Relaxed crystal structures

La2GeTe4 (P4/mmm), relaxed in r2SCAN+rVV10:
{"group": "P4/mmm", "cell": {"a": 7.553, "c": 4.053}, "sites": [["La", "2e", 0, 0.5, 0.5], ["Ge", "1a", 0, 0, 0], ["Te", "4j", 0.2609, 0.2609, 0]]}

La2GeTe4 (Cc), relaxed in r2SCAN+rVV10:
{"group": "Cc", "cell": {"a": 9.803, "b": 13.593, "c": 8.324, "beta": 125.53}, "sites": [["La", "4a", 0, 0.0666, 0], ["La", "4a", 0.1337, 0.3254, 0.7557], ["Ge", "4a", 0.357, 0.1265, 0.5626], ["Te", "4a", 0.0214, 0.1812, 0.3834], ["Te", "4a", 0.2022, 0.4979, 0.5331], ["Te", "4a", 0.2708, 0.0627, 0.8819], ["Te", "4a", 0.3124, 0.2396, 0.245]]}

La2GeTe4 (P21/m), relaxed in r2SCAN+rVV10:
{"group": "P2_1/m", "cell": {"a": 9.255, "b": 4.325, "c": 12.878, "beta": 100.72}, "sites": [["La", "2e", 0.6705, 0.25, 0.161], ["La", "2e", 0.163, 0.25, 0.1665], ["Te", "2e", 0.8993, 0.75, 0.0948], ["Te", "2e", 0.4024, 0.75, 0.1077], ["Te", "2e", 0.7131, 0.75, 0.3512], ["Te", "2e", 0.2161, 0.75, 0.3563], ["Ge", "2e", 0.9871, 0.75, 0.4476]]}

La2GeTe4 (Pbam), relaxed in r2SCAN+rVV10:
{"group": "Pbam", "cell": {"a": 7.969, "b": 12.747, "c": 4.605}, "sites": [["La", "4g", 0.0908, 0.3217, 0], ["Ge", "2b", 0, 0, 0.5], ["Te", "4g", 0.2361, 0.0515, 0], ["Te", "4h", 0.1319, 0.7894, 0.5]]}

La2GeTe4 (P-4m2), relaxed in r2SCAN+rVV10:
{"group": "P-4m2", "cell": {"a": 4.514, "c": 116.742}, "sites": [["Ge", "1a", 0, 0, 0], ["Ge", "2g", 0, 0.5, 0.0105], ["Ge", "2f", 0.5, 0.5, 0.021], ["Ge", "2g", 0, 0.5, 0.9686], ["Ge", "2e", 0, 0, 0.042], ["Ge", "2g", 0, 0.5, 0.0522], ["Te", "2f", 0.5, 0.5, 0.0652], ["La", "2g", 0, 0.5, 0.1217], ["La", "2g", 0, 0.5, 0.2005], ["La", "2g", 0, 0.5, 0.2799], ["La", "2g", 0, 0.5, 0.3593], ["La", "2g", 0, 0.5, 0.4387], ["La", "2g", 0, 0.5, 0.518], ["La", "2g", 0, 0.5, 0.5974], ["La", "2g", 0, 0.5, 0.6768], ["La", "2g", 0, 0.5, 0.7561], ["La", "2g", 0, 0.5, 0.8355], ["La", "2g", 0, 0.5, 0.9138], ["Te", "2g", 0, 0.5, 0.0922], ["Te", "2g", 0, 0.5, 0.172], ["Te", "2g", 0, 0.5, 0.2514], ["Te", "2g", 0, 0.5, 0.3307], ["Te", "2g", 0, 0.5, 0.4101], ["Te", "2g", 0, 0.5, 0.4895], ["Te", "2g", 0, 0.5, 0.5688], ["Te", "2g", 0, 0.5, 0.6482], ["Te", "2g", 0, 0.5, 0.7276], ["Te", "2g", 0, 0.5, 0.807], ["Te", "2g", 0, 0.5, 0.8861], ["Te", "2e", 0, 0, 0.1429], ["Te", "2f", 0.5, 0.5, 0.1429], ["Te", "2e", 0, 0, 0.2222], ["Te", "2f", 0.5, 0.5, 0.2222], ["Te", "2e", 0, 0, 0.3016], ["Te", "2f", 0.5, 0.5, 0.3016], ["Te", "2e", 0, 0, 0.381], ["Te", "2f", 0.5, 0.5, 0.3809], ["Te", "2e", 0, 0, 0.4603], ["Te", "2f", 0.5, 0.5, 0.4603]]}

LaTe2 (P4/nmm), no spin, relaxed in r2SCAN+rVV10:
{"group": "P4/nmm", "origin": 1, "cell": {"a": 4.551, "c": 9.217}, "sites": [["La", "2c", 0, 0.5, 0.2731], ["Te", "2c", 0, 0.5, 0.6334], ["Te", "2a", 0, 0, 0]]}

La2GeTe4 (P21/m), relaxed in r2SCAN+rVV10:
{"group": "P2_1/m", "cell": {"a": 8.301, "b": 4.447, "c": 13.562, "beta": 112.23}, "sites": [["La", "2e", 0.8019, 0.25, 0.0961], ["La", "2e", 0.3991, 0.25, 0.2974], ["Te", "2e", 0.598, 0.75, 0.9314], ["Te", "2e", 0.1119, 0.75, 0.1497], ["Te", "2e", 0.7225, 0.75, 0.2764], ["Te", "2e", 0.3096, 0.75, 0.4517], ["Ge", "2e", 0.9972, 0.75, 0.4547]]}

La2GeTe4 (C2/m), relaxed in r2SCAN+rVV10:
{"group": "C2/m", "cell": {"a": 89.728, "b": 4.433, "c": 9.095, "beta": 90.32}, "sites": [["Ge", "4i", 0.0046, 0, 0.1568], ["Ge", "4i", 0.0099, 0, 0.5972], ["Ge", "4i", 0.5184, 0, 0.2277], ["Ge", "4i", 0.5213, 0, 0.512], ["Te", "4i", 0.5436, 0, 0.0858], ["Te", "4i", 0.5465, 0, 0.6501], ["La", "4i", 0.0697, 0, 0.1164], ["La", "4i", 0.0717, 0, 0.6123], ["Te", "4i", 0.5807, 0, 0.361], ["Te", "4i", 0.5806, 0, 0.8694], ["Te", "4i", 0.1079, 0, 0.1167], ["Te", "4i", 0.1085, 0, 0.6177], ["La", "4i", 0.6177, 0, 0.3662], ["La", "4i", 0.6178, 0, 0.8692], ["Te", "4i", 0.6462, 0, 0.1194], ["Te", "4i", 0.6462, 0, 0.6192], ["Te", "4i", 0.1464, 0, 0.3691], ["Te", "4i", 0.1464, 0, 0.8695], ["La", "4i", 0.1745, 0, 0.1209], ["La", "4i", 0.1745, 0, 0.6208], ["Te", "4i", 0.6845, 0, 0.3714], ["Te", "4i", 0.6845, 0, 0.8714], ["Te", "4i", 0.2118, 0, 0.1229], ["Te", "4i", 0.2118, 0, 0.6229], ["La", "4i", 0.7217, 0, 0.3734], ["La", "4i", 0.7217, 0, 0.8734], ["Te", "4i", 0.7499, 0, 0.125], ["Te", "4i", 0.7499, 0, 0.625]]}

La2GeTe4 (Pnma), relaxed in r2SCAN+rVV10:
{"group": "Pnma", "cell": {"a": 13.571, "b": 4.379, "c": 16.052}, "sites": [["La", "4c", 0.7504, 0.25, 0.6728], ["La", "4c", 0.393, 0.25, 0.0955], ["Ge", "4c", 0.4594, 0.25, 0.6128], ["Te", "4c", 0.1894, 0.25, 0.1869], ["Te", "4c", 0.1302, 0.25, 0.4488], ["Te", "4c", 0.5403, 0.25, 0.7783], ["Te", "4c", 0.4054, 0.25, 0.4259]]}

La2GeTe4 (Cmcm), relaxed in r2SCAN+rVV10:
{"group": "Cmcm", "cell": {"a": 4.539, "b": 211.094, "c": 4.468}, "sites": [["La", "4c", 0, 0.0421, 0.25], ["La", "4c", 0, 0.0861, 0.25], ["La", "4c", 0, 0.1301, 0.25], ["La", "4c", 0, 0.174, 0.25], ["La", "4c", 0, 0.218, 0.25], ["La", "4c", 0, 0.262, 0.25], ["La", "4c", 0, 0.3059, 0.25], ["La", "4c", 0, 0.3499, 0.25], ["La", "4c", 0, 0.3939, 0.25], ["La", "4c", 0, 0.438, 0.25], ["Ge", "4c", 0, 0.0089, 0.25], ["Ge", "4c", 0, 0.479, 0.25], ["Ge", "4c", 0, 0.503, 0.25], ["Ge", "4c", 0, 0.5286, 0.25], ["Ge", "4c", 0, 0.985, 0.25], ["Te", "4c", 0, 0.058, 0.25], ["Te", "4c", 0, 0.1019, 0.25], ["Te", "4c", 0, 0.1459, 0.25], ["Te", "4c", 0, 0.1899, 0.25], ["Te", "4c", 0, 0.2338, 0.25], ["Te", "4c", 0, 0.2778, 0.25], ["Te", "4c", 0, 0.3218, 0.25], ["Te", "4c", 0, 0.3657, 0.25], ["Te", "4c", 0, 0.4097, 0.25], ["Te", "4c", 0, 0.4537, 0.25], ["Te", "4c", 0, 0.5741, 0.25], ["Te", "4c", 0, 0.6181, 0.25], ["Te", "4c", 0, 0.6621, 0.25], ["Te", "4c", 0, 0.7061, 0.25], ["Te", "4c", 0, 0.75, 0.25], ["Te", "4c", 0, 0.794, 0.25], ["Te", "4c", 0, 0.8379, 0.25], ["Te", "4c", 0, 0.8819, 0.25], ["Te", "4c", 0, 0.9259, 0.25], ["Te", "4c", 0, 0.969, 0.25]]}

La2GeTe4 (P-4m2), no spin, relaxed in r2SCAN+rVV10:
{"group": "P-4m2", "cell": {"a": 4.537, "c": 32.68}, "sites": [["Ge", "1a", 0, 0, 0], ["Ge", "2g", 0, 0.5, 0.0369], ["Te", "2f", 0.5, 0.5, 0.0824], ["La", "2g", 0, 0.5, 0.2832], ["La", "2g", 0, 0.5, 0.5641], ["La", "2g", 0, 0.5, 0.8432], ["Te", "2g", 0, 0.5, 0.1785], ["Te", "2g", 0, 0.5, 0.4623], ["Te", "2g", 0, 0.5, 0.744], ["Te", "2e", 0, 0, 0.3588], ["Te", "2f", 0.5, 0.5, 0.3589]]}

La2GeTe4 (Cc), relaxed in r2SCAN+rVV10:
{"group": "Cc", "cell": {"a": 8.731, "b": 23.144, "c": 8.886, "beta": 90.13}, "sites": [["La", "4a", 0, 0.0022, 0], ["La", "4a", 0.0401, 0.4056, 0.74], ["La", "4a", 0.4112, 0.2918, 0.5038], ["La", "4a", 0.4195, 0.2886, 0.0011], ["Ge", "4a", 0.1405, 0.3902, 0.3889], ["Ge", "4a", 0.3914, 0.1042, 0.7517], ["Te", "4a", 0.1325, 0.4968, 0.0007], ["Te", "4a", 0.1352, 0.272, 0.7558], ["Te", "4a", 0.1393, 0.2681, 0.249], ["Te", "4a", 0.2655, 0.0011, 0.7512], ["Te", "4a", 0.282, 0.1509, 0.003], ["Te", "4a", 0.2954, 0.1512, 0.5011], ["Te", "4a", 0.4091, 0.3988, 0.2457], ["Te", "4a", 0.415, 0.3983, 0.755]]}
